Relaxed structures from a DFT study of Ta(CH3)Br4 adsorbed on Al-terminated Al3Ta(110)

They can include metastable forms and reference structures, such as a clean host or a free molecule. Learned potentials proposed many of the starting structures, and made any amorphous part.

A slab (Al66Br4CH3Ta19, net moment 0.9 μB), relaxed in rev-vdW-DF2 with the first 48 atoms held:
93
Lattice="10.8783 0 0 -2.7196 12.8247 0 0 0 25" pbc="T T F"
Al 1.36 2.138 6
Al 4.079 2.138 6
Al 6.799 2.138 6
Al 9.518 2.138 6
Al -1.36 6.412 6
Al 1.36 6.412 6
Al 4.079 6.412 6
Al 6.799 6.412 6
Al -1.36 10.687 6
Al 1.36 10.687 6
Al 4.079 10.687 6
Al 6.799 10.687 6
Al 0 0 7.36
Ta 2.72 0 7.36
Al 5.439 0 7.36
Ta 8.159 0 7.36
Ta 0 4.275 7.36
Al 2.72 4.275 7.36
Ta 5.439 4.275 7.36
Al 8.159 4.275 7.36
Al 0 8.55 7.36
Ta 2.72 8.55 7.36
Al 5.439 8.55 7.36
Ta 8.159 8.55 7.36
Al 1.36 2.138 8.72
Al 4.079 2.138 8.72
Al 6.799 2.138 8.72
Al 9.518 2.138 8.72
Al -1.36 6.412 8.72
Al 1.36 6.412 8.72
Al 4.079 6.412 8.72
Al 6.799 6.412 8.72
Al -1.36 10.687 8.72
Al 1.36 10.687 8.72
Al 4.079 10.687 8.72
Al 6.799 10.687 8.72
Ta 0 0 10.079
Al 2.72 0 10.079
Ta 5.439 0 10.079
Al 8.159 0 10.079
Al 0 4.275 10.079
Ta 2.72 4.275 10.079
Al 5.439 4.275 10.079
Ta 8.159 4.275 10.079
Ta 0 8.55 10.079
Al 2.72 8.55 10.079
Ta 5.439 8.55 10.079
Al 8.159 8.55 10.079
Al 1.365 2.14 11.415
Al 4.082 2.142 11.418
Al 6.798 2.135 11.418
Al 9.519 2.134 11.418
Al -1.36 6.413 11.409
Al 1.354 6.413 11.412
Al 4.075 6.42 11.444
Al 6.797 6.418 11.39
Al -1.36 10.686 11.409
Al 1.354 10.687 11.411
Al 4.077 10.681 11.446
Al 6.797 10.68 11.389
Ta 8.137 8.55 12.741
Ta 2.723 0.003 12.787
Ta 0.007 4.267 12.792
Ta 5.441 4.288 12.776
Ta 2.683 8.55 12.751
Ta 5.442 12.816 12.78
Al 2.728 4.286 13.027
Al 8.168 4.283 12.974
Al -0.029 8.549 13.034
Al 5.4 8.551 12.95
Al -2.709 12.814 12.971
Al 2.726 12.817 13.029
Al 1.357 6.436 14.036
Al 6.786 6.401 14.025
Al 1.359 10.662 14.036
Al 6.785 10.698 14.027
Al 1.365 2.132 14.054
Al 4.095 2.148 14.054
Al 6.801 2.141 14.059
Al 9.51 2.13 14.06
Al -1.338 6.425 14.098
Al -1.336 10.673 14.097
Al 4.087 6.413 14.204
Al 4.085 10.69 14.205
Ta 6.305 8.55 15.835
Br 8.238 6.524 16.349
Br 8.228 10.583 16.349
Br 4.416 6.771 16.634
Br 4.416 10.326 16.636
C 6.716 8.546 18.031
H 7.789 8.552 18.274
H 6.279 7.653 18.504
H 6.269 9.432 18.51

A slab (Al66Br4CH3Ta19, net moment 0.8 μB), relaxed in rev-vdW-DF2 with the first 48 atoms held:
93
Lattice="10.8783 0 0 -2.7196 12.8247 0 0 0 25" pbc="T T F"
Al 1.36 2.138 6
Al 4.079 2.138 6
Al 6.799 2.138 6
Al 9.518 2.138 6
Al -1.36 6.412 6
Al 1.36 6.412 6
Al 4.079 6.412 6
Al 6.799 6.412 6
Al -1.36 10.687 6
Al 1.36 10.687 6
Al 4.079 10.687 6
Al 6.799 10.687 6
Al 0 0 7.36
Ta 2.72 0 7.36
Al 5.439 0 7.36
Ta 8.159 0 7.36
Ta 0 4.275 7.36
Al 2.72 4.275 7.36
Ta 5.439 4.275 7.36
Al 8.159 4.275 7.36
Al 0 8.55 7.36
Ta 2.72 8.55 7.36
Al 5.439 8.55 7.36
Ta 8.159 8.55 7.36
Al 1.36 2.138 8.72
Al 4.079 2.138 8.72
Al 6.799 2.138 8.72
Al 9.518 2.138 8.72
Al -1.36 6.412 8.72
Al 1.36 6.412 8.72
Al 4.079 6.412 8.72
Al 6.799 6.412 8.72
Al -1.36 10.687 8.72
Al 1.36 10.687 8.72
Al 4.079 10.687 8.72
Al 6.799 10.687 8.72
Ta 0 0 10.079
Al 2.72 0 10.079
Ta 5.439 0 10.079
Al 8.159 0 10.079
Al 0 4.275 10.079
Ta 2.72 4.275 10.079
Al 5.439 4.275 10.079
Ta 8.159 4.275 10.079
Ta 0 8.55 10.079
Al 2.72 8.55 10.079
Ta 5.439 8.55 10.079
Al 8.159 8.55 10.079
Al 1.356 2.145 11.425
Al 4.077 2.133 11.389
Al 6.8 2.132 11.388
Al 9.521 2.145 11.427
Al -1.356 6.405 11.426
Al 1.357 6.404 11.427
Al 4.078 6.417 11.387
Al 6.801 6.417 11.389
Al -1.36 10.687 11.416
Al 1.361 10.682 11.414
Al 4.079 10.687 11.412
Al 6.798 10.692 11.414
Ta 2.724 0.012 12.775
Ta 8.153 0.018 12.767
Ta 5.439 4.275 12.774
Ta 2.725 8.529 12.768
Ta 8.154 8.538 12.773
Ta -0.002 4.275 12.892
Al 0 0.013 13.031
Al 2.733 4.273 12.972
Al 8.145 4.276 12.975
Al 0 8.536 13.031
Al 5.439 8.579 12.99
Al 2.72 12.794 12.99
Al 4.109 2.12 14.008
Al 6.773 2.119 14.008
Al 4.108 6.429 14.008
Al 6.772 6.43 14.009
Al 1.393 2.111 14.13
Al 9.487 2.11 14.131
Al 1.395 6.437 14.131
Al 9.489 6.439 14.131
Al -1.359 10.687 14.061
Al 1.358 10.683 14.056
Al 4.079 10.686 14.05
Al 6.801 10.691 14.056
Ta 0.001 4.273 15.94
Br 1.846 2.443 16.564
Br 9.083 2.388 16.563
Br 1.849 6.098 16.563
Br 9.074 6.151 16.558
C -0.114 4.283 18.231
H 9.716 4.253 18.564
H 0.396 3.413 18.668
H 0.339 5.192 18.654

A slab (Al66Br4CH3Ta19, net moment 0.9 μB), relaxed in rev-vdW-DF2 with the first 48 atoms held:
93
Lattice="10.8783 0 0 -2.7196 12.8247 0 0 0 25" pbc="T T F"
Al 1.36 2.138 6
Al 4.079 2.138 6
Al 6.799 2.138 6
Al 9.518 2.138 6
Al -1.36 6.412 6
Al 1.36 6.412 6
Al 4.079 6.412 6
Al 6.799 6.412 6
Al -1.36 10.687 6
Al 1.36 10.687 6
Al 4.079 10.687 6
Al 6.799 10.687 6
Al 0 0 7.36
Ta 2.72 0 7.36
Al 5.439 0 7.36
Ta 8.159 0 7.36
Ta 0 4.275 7.36
Al 2.72 4.275 7.36
Ta 5.439 4.275 7.36
Al 8.159 4.275 7.36
Al 0 8.55 7.36
Ta 2.72 8.55 7.36
Al 5.439 8.55 7.36
Ta 8.159 8.55 7.36
Al 1.36 2.138 8.72
Al 4.079 2.138 8.72
Al 6.799 2.138 8.72
Al 9.518 2.138 8.72
Al -1.36 6.412 8.72
Al 1.36 6.412 8.72
Al 4.079 6.412 8.72
Al 6.799 6.412 8.72
Al -1.36 10.687 8.72
Al 1.36 10.687 8.72
Al 4.079 10.687 8.72
Al 6.799 10.687 8.72
Ta 0 0 10.079
Al 2.72 0 10.079
Ta 5.439 0 10.079
Al 8.159 0 10.079
Al 0 4.275 10.079
Ta 2.72 4.275 10.079
Al 5.439 4.275 10.079
Ta 8.159 4.275 10.079
Ta 0 8.55 10.079
Al 2.72 8.55 10.079
Ta 5.439 8.55 10.079
Al 8.159 8.55 10.079
Al 1.361 2.145 11.389
Al 4.081 2.144 11.446
Al 6.805 2.138 11.411
Al 9.519 2.138 11.409
Al -1.359 6.412 11.409
Al 1.361 6.407 11.39
Al 4.082 6.405 11.444
Al 6.805 6.411 11.412
Al -1.361 10.691 11.418
Al 1.361 10.69 11.418
Al 4.077 10.683 11.417
Al 6.793 10.685 11.415
Ta 0.021 4.274 12.742
Ta 2.716 0.009 12.78
Ta 5.476 4.275 12.751
Ta 2.718 8.537 12.776
Ta 8.152 8.557 12.792
Ta 5.435 12.822 12.787
Al 2.758 4.274 12.95
Al 5.432 0.007 13.029
Al 10.867 0.01 12.97
Al 8.188 4.276 13.034
Al -0.01 8.543 12.973
Al 5.431 8.538 13.027
Al 1.375 2.125 14.025
Al 6.8 2.163 14.036
Al 1.373 6.425 14.025
Al 6.802 6.389 14.036
Al 9.494 2.152 14.095
Al 9.496 6.4 14.097
Al -1.352 10.695 14.06
Al 1.357 10.684 14.059
Al 4.064 10.677 14.054
Al 6.793 10.693 14.055
Al 4.074 2.136 14.205
Al 4.072 6.41 14.204
Ta 1.854 4.275 15.834
Br -0.072 2.244 16.347
Br -0.076 6.302 16.348
Br 3.74 2.497 16.635
Br 3.741 6.053 16.634
C 1.441 4.279 18.031
H 0.368 4.266 18.274
H 1.895 3.397 18.511
H 1.87 5.176 18.503

A slab (Al66Br4CH3Ta19, net moment 0.8 μB), relaxed in rev-vdW-DF2 with the first 48 atoms held:
93
Lattice="10.8783 0 0 -2.7196 12.8247 0 0 0 25" pbc="T T F"
Al 1.36 2.138 6
Al 4.079 2.138 6
Al 6.799 2.138 6
Al 9.518 2.138 6
Al -1.36 6.412 6
Al 1.36 6.412 6
Al 4.079 6.412 6
Al 6.799 6.412 6
Al -1.36 10.687 6
Al 1.36 10.687 6
Al 4.079 10.687 6
Al 6.799 10.687 6
Al 0 0 7.36
Ta 2.72 0 7.36
Al 5.439 0 7.36
Ta 8.159 0 7.36
Ta 0 4.275 7.36
Al 2.72 4.275 7.36
Ta 5.439 4.275 7.36
Al 8.159 4.275 7.36
Al 0 8.55 7.36
Ta 2.72 8.55 7.36
Al 5.439 8.55 7.36
Ta 8.159 8.55 7.36
Al 1.36 2.138 8.72
Al 4.079 2.138 8.72
Al 6.799 2.138 8.72
Al 9.518 2.138 8.72
Al -1.36 6.412 8.72
Al 1.36 6.412 8.72
Al 4.079 6.412 8.72
Al 6.799 6.412 8.72
Al -1.36 10.687 8.72
Al 1.36 10.687 8.72
Al 4.079 10.687 8.72
Al 6.799 10.687 8.72
Ta 0 0 10.079
Al 2.72 0 10.079
Ta 5.439 0 10.079
Al 8.159 0 10.079
Al 0 4.275 10.079
Ta 2.72 4.275 10.079
Al 5.439 4.275 10.079
Ta 8.159 4.275 10.079
Ta 0 8.55 10.079
Al 2.72 8.55 10.079
Ta 5.439 8.55 10.079
Al 8.159 8.55 10.079
Al 1.356 2.144 11.425
Al 4.077 2.133 11.389
Al 6.8 2.132 11.388
Al 9.522 2.145 11.428
Al -1.357 6.405 11.426
Al 1.356 6.405 11.426
Al 4.078 6.417 11.388
Al 6.801 6.417 11.389
Al -1.36 10.687 11.416
Al 1.36 10.683 11.414
Al 4.079 10.687 11.413
Al 6.798 10.692 11.414
Ta 2.724 0.013 12.775
Ta 8.153 0.018 12.768
Ta 5.439 4.275 12.775
Ta 2.725 8.53 12.769
Ta 8.154 8.538 12.774
Ta -0.001 4.275 12.891
Al 0 0.014 13.031
Al 2.733 4.274 12.972
Al 8.145 4.276 12.975
Al 0 8.536 13.031
Al 5.439 8.579 12.99
Al 2.72 12.795 12.99
Al 4.109 2.121 14.009
Al 6.773 2.12 14.009
Al 4.108 6.429 14.008
Al 6.772 6.429 14.009
Al 1.392 2.113 14.13
Al 9.487 2.111 14.132
Al 1.394 6.437 14.13
Al 9.489 6.438 14.129
Al -1.359 10.687 14.061
Al 1.357 10.684 14.056
Al 4.079 10.687 14.05
Al 6.802 10.691 14.056
Ta 0.004 4.277 15.94
Br 1.851 2.45 16.562
Br 9.098 2.383 16.567
Br 1.849 6.104 16.563
Br 9.062 6.142 16.556
C -0.108 4.305 18.233
H 9.727 4.221 18.569
H 0.294 5.242 18.645
H 0.451 3.47 18.678

A slab (Al66Br4CH3Ta19, net moment 0.7 μB), relaxed in rev-vdW-DF2 with the first 48 atoms held:
93
Lattice="10.8783 0 0 -2.7196 12.8247 0 0 0 25" pbc="T T F"
Al 1.36 2.138 6
Al 4.079 2.138 6
Al 6.799 2.138 6
Al 9.518 2.138 6
Al -1.36 6.412 6
Al 1.36 6.412 6
Al 4.079 6.412 6
Al 6.799 6.412 6
Al -1.36 10.687 6
Al 1.36 10.687 6
Al 4.079 10.687 6
Al 6.799 10.687 6
Al 0 0 7.36
Ta 2.72 0 7.36
Al 5.439 0 7.36
Ta 8.159 0 7.36
Ta 0 4.275 7.36
Al 2.72 4.275 7.36
Ta 5.439 4.275 7.36
Al 8.159 4.275 7.36
Al 0 8.55 7.36
Ta 2.72 8.55 7.36
Al 5.439 8.55 7.36
Ta 8.159 8.55 7.36
Al 1.36 2.138 8.72
Al 4.079 2.138 8.72
Al 6.799 2.138 8.72
Al 9.518 2.138 8.72
Al -1.36 6.412 8.72
Al 1.36 6.412 8.72
Al 4.079 6.412 8.72
Al 6.799 6.412 8.72
Al -1.36 10.687 8.72
Al 1.36 10.687 8.72
Al 4.079 10.687 8.72
Al 6.799 10.687 8.72
Ta 0 0 10.079
Al 2.72 0 10.079
Ta 5.439 0 10.079
Al 8.159 0 10.079
Al 0 4.275 10.079
Ta 2.72 4.275 10.079
Al 5.439 4.275 10.079
Ta 8.159 4.275 10.079
Ta 0 8.55 10.079
Al 2.72 8.55 10.079
Ta 5.439 8.55 10.079
Al 8.159 8.55 10.079
Al 1.36 2.148 11.405
Al 4.075 2.136 11.394
Al 6.798 2.131 11.401
Al 9.523 2.138 11.437
Al 1.354 6.408 11.443
Al 4.081 6.42 11.392
Al 6.804 6.415 11.387
Al 9.519 6.404 11.42
Al -1.36 10.686 11.42
Al 1.362 10.683 11.416
Al 4.079 10.688 11.413
Al 6.797 10.69 11.415
Ta 2.717 0.023 12.78
Ta 8.146 0.011 12.771
Ta 5.441 4.275 12.761
Ta 2.728 8.528 12.775
Ta 8.159 8.531 12.78
Ta 0.01 4.272 12.887
Al 2.747 4.279 12.931
Al 10.867 0.014 13.021
Al 8.148 4.267 12.957
Al 0.001 8.526 13.033
Al 5.443 8.575 12.989
Al 2.714 12.809 13.002
Al 4.105 2.146 14.049
Al 6.776 2.129 14.028
Al 4.115 6.425 14.01
Al 6.773 6.419 14.007
Al 4.075 10.686 14.048
Al 1.388 2.128 14.079
Al 9.48 6.409 14.121
Al -1.36 10.691 14.066
Al 1.35 10.687 14.059
Al 6.804 10.691 14.058
Al 9.471 2.113 14.157
Al 1.399 6.432 14.203
Ta 0.24 4.425 15.808
H 1.625 7.473 15.94
Br 2.481 2.961 16.314
C 1.4 6.455 16.341
Br 8.901 5.757 16.488
Br 9.699 2.18 16.564
H 2.325 6.137 16.845
H 0.642 6.684 17.102
Br 0.427 4.377 18.47
